Relaxed structures: Fm-3m SrF2(110) on I-4 ZnAl2Te4(001)

3 cells of SrF2(110) on 2 of ZnAl2Te4(001), with [001] along [010]; the film is strained by +4.0% and −1.9% in the plane and −0.7% along its normal. The learned potential PET-MAD placed the film on the substrate, for up to three pairs of terminations. DFT then relaxed up to 6 Å on each side of the interface, with the rest of the substrate held and the rest of the film rigid, and the same atoms of each slab alone.

The interface (16 Al, 54 F, 27 Sr, 32 Te and 8 Zn atoms), relaxed in r2SCAN+rVV10:
137
Lattice="0 6.006 0 -12.012 0 0 0 0 53.76" pbc="T T F"
Te -10.575 1.532 6.835
Te -7.441 4.463 6.834
Te -4.665 1.63 6.999
Te -1.356 4.383 6.992
Al -3.009 0.003 8.041
Zn -9.013 3.003 8.313
Al -11.75 0.001 8.445
Al -6.274 6.001 8.447
Zn -3.006 3.006 8.578
Te -1.563 1.28 10.077
Te -7.636 1.472 10.116
Te -10.383 4.535 10.115
Te -4.441 4.733 10.08
Al -6.006 3.003 11.453
Al 0 3.003 11.453
Te -10.422 1.434 12.842
Te -4.416 1.434 12.842
Te -7.596 4.572 12.842
Te -1.59 4.572 12.842
Zn -6.006 0 14.412
Zn 0 0 14.412
Al -9.009 3.003 14.412
Al -3.003 3.003 14.412
Te -7.44 1.59 15.982
Te -1.434 1.59 15.982
Te -10.578 4.416 15.982
Te -4.572 4.416 15.982
Al -9.009 0 17.371
Al -3.003 0 17.371
Te -10.599 1.569 18.76
Te -4.593 1.569 18.76
Te -7.419 4.437 18.76
Te -1.413 4.437 18.76
Al -6.006 0 20.33
Al 0 0 20.33
Zn -9.009 3.003 20.33
Zn -3.003 3.003 20.33
Te -7.575 1.413 21.9
Te -1.569 1.413 21.9
Te -10.443 4.593 21.9
Te -4.437 4.593 21.9
Al -6.006 3.003 23.289
Al 0 3.003 23.289
Te -4.379 1.447 24.643
Te -1.631 4.553 24.647
Te -10.417 1.41 24.675
Te -7.598 4.592 24.679
Zn -0.236 0.174 26.17
Al -9.005 2.999 26.2
Zn -5.776 5.842 26.176
Al -3.003 2.993 26.334
Te -7.366 1.547 27.742
Te -10.646 4.464 27.712
Te -1.529 1.556 27.887
Te -4.472 4.452 27.881
Al -9.002 5.992 28.961
F -9.72 1.003 30.183
F -8.278 4.945 30.161
Sr -6.576 3.148 30.633
Sr -11.199 2.979 30.681
F -4.835 1.627 30.825
Sr -2.887 3.068 30.758
F -0.934 4.499 30.83
F -0.974 1.652 31.061
F -4.8 4.479 31.067
F -7.069 1.637 32.537
F -10.743 4.492 32.573
Sr -0.906 0.017 32.731
Sr -4.878 0.113 32.727
F -10.792 1.578 32.72
F -7.006 4.555 32.69
Sr -8.902 0.058 32.777
F -2.92 1.559 32.856
F -2.86 4.577 32.857
Sr -6.905 3.088 34.738
F -8.87 1.538 34.753
F -0.851 1.549 34.765
F -4.969 1.586 34.76
Sr -10.892 3.047 34.752
Sr -2.893 3.068 34.769
F -0.819 4.549 34.766
F -8.919 4.592 34.755
F -4.937 4.587 34.76
Sr -8.897 0.064 36.781
Sr -4.893 0.064 36.781
Sr -0.889 0.064 36.781
F -10.899 1.572 36.781
F -6.896 1.572 36.781
F -2.892 1.572 36.781
F -10.9 4.562 36.781
F -6.896 4.562 36.781
F -2.892 4.562 36.781
F -8.898 1.559 38.807
F -4.894 1.559 38.807
F -0.89 1.559 38.807
Sr -10.899 3.067 38.807
Sr -6.895 3.067 38.807
Sr -2.891 3.067 38.807
F -8.898 4.575 38.807
F -4.894 4.575 38.807
F -0.89 4.575 38.807
Sr -8.897 0.064 40.834
Sr -4.893 0.064 40.834
Sr -0.889 0.064 40.834
F -10.899 1.572 40.834
F -6.896 1.572 40.834
F -2.892 1.572 40.834
F -10.9 4.562 40.834
F -6.896 4.562 40.834
F -2.892 4.562 40.834
Sr -10.9 3.068 42.836
Sr -6.896 3.068 42.836
Sr -2.892 3.068 42.836
F -8.897 1.555 42.873
F -4.893 1.555 42.873
F -0.889 1.555 42.873
F -8.897 4.578 42.872
F -4.893 4.578 42.872
F -0.889 4.578 42.872
F -10.899 1.569 44.861
F -6.895 1.569 44.861
F -2.891 1.569 44.861
F -10.899 4.568 44.859
F -6.895 4.568 44.859
F -2.891 4.568 44.859
Sr -8.899 0.066 44.966
Sr -4.895 0.066 44.966
Sr -0.891 0.066 44.966
Sr -10.898 3.068 46.745
Sr -6.894 3.068 46.745
Sr -2.89 3.068 46.745
F -8.895 1.671 46.904
F -4.891 1.671 46.904
F -0.887 1.671 46.904
F -8.895 4.467 46.897
F -4.891 4.467 46.897
F -0.887 4.467 46.897

The strained slab of Fm-3m SrF2(110) alone (54 F and 27 Sr atoms), relaxed in r2SCAN+rVV10:
81
Lattice="0 6.006 0 -12.012 0 0 0 0 30.24" pbc="T T F"
F -8.893 1.675 7.025
F -4.888 1.674 7.022
F -0.885 1.671 7.025
F -8.891 4.468 7.032
F -4.888 4.472 7.031
F -0.885 4.468 7.029
Sr -10.896 3.069 7.182
Sr -6.892 3.072 7.182
Sr -2.888 3.071 7.183
Sr -8.895 0.069 8.959
Sr -4.891 0.069 8.958
Sr -0.887 0.069 8.959
F -10.896 1.571 9.069
F -6.891 1.572 9.066
F -2.889 1.571 9.068
F -10.896 4.571 9.068
F -6.892 4.571 9.069
F -2.886 4.572 9.069
F -8.893 1.558 11.057
F -4.89 1.559 11.057
F -0.886 1.558 11.057
Sr -10.896 3.07 11.093
Sr -6.892 3.07 11.093
Sr -2.888 3.07 11.093
F -8.894 4.581 11.057
F -4.889 4.581 11.058
F -0.885 4.58 11.058
Sr -8.894 0.067 13.095
Sr -4.89 0.067 13.095
Sr -0.886 0.067 13.095
F -10.896 1.575 13.095
F -6.892 1.575 13.095
F -2.888 1.575 13.095
F -10.896 4.565 13.095
F -6.893 4.565 13.095
F -2.889 4.565 13.095
F -8.895 1.562 15.122
F -4.891 1.562 15.122
F -0.886 1.562 15.122
Sr -10.896 3.07 15.122
Sr -6.892 3.07 15.122
Sr -2.888 3.07 15.122
F -8.894 4.578 15.122
F -4.89 4.578 15.122
F -0.886 4.578 15.122
Sr -8.894 0.067 17.148
Sr -4.89 0.067 17.148
Sr -0.886 0.067 17.148
F -10.896 1.575 17.148
F -6.892 1.575 17.148
F -2.888 1.575 17.148
F -10.896 4.565 17.148
F -6.893 4.565 17.148
F -2.889 4.565 17.148
F -8.894 1.558 19.187
F -4.89 1.558 19.187
F -0.886 1.558 19.187
Sr -10.897 3.07 19.15
Sr -6.893 3.07 19.15
Sr -2.889 3.07 19.15
F -8.894 4.581 19.186
F -4.89 4.581 19.186
F -0.886 4.581 19.186
F -10.896 1.571 21.176
F -6.892 1.571 21.176
F -2.888 1.571 21.176
F -10.896 4.571 21.174
F -6.892 4.571 21.174
F -2.888 4.571 21.174
Sr -8.896 0.069 21.28
Sr -4.891 0.069 21.28
Sr -0.887 0.069 21.28
Sr -10.895 3.071 23.06
Sr -6.891 3.071 23.06
Sr -2.887 3.071 23.06
F -8.891 1.674 23.218
F -4.887 1.674 23.218
F -0.883 1.674 23.218
F -8.892 4.469 23.211
F -4.888 4.469 23.211
F -0.884 4.469 23.211
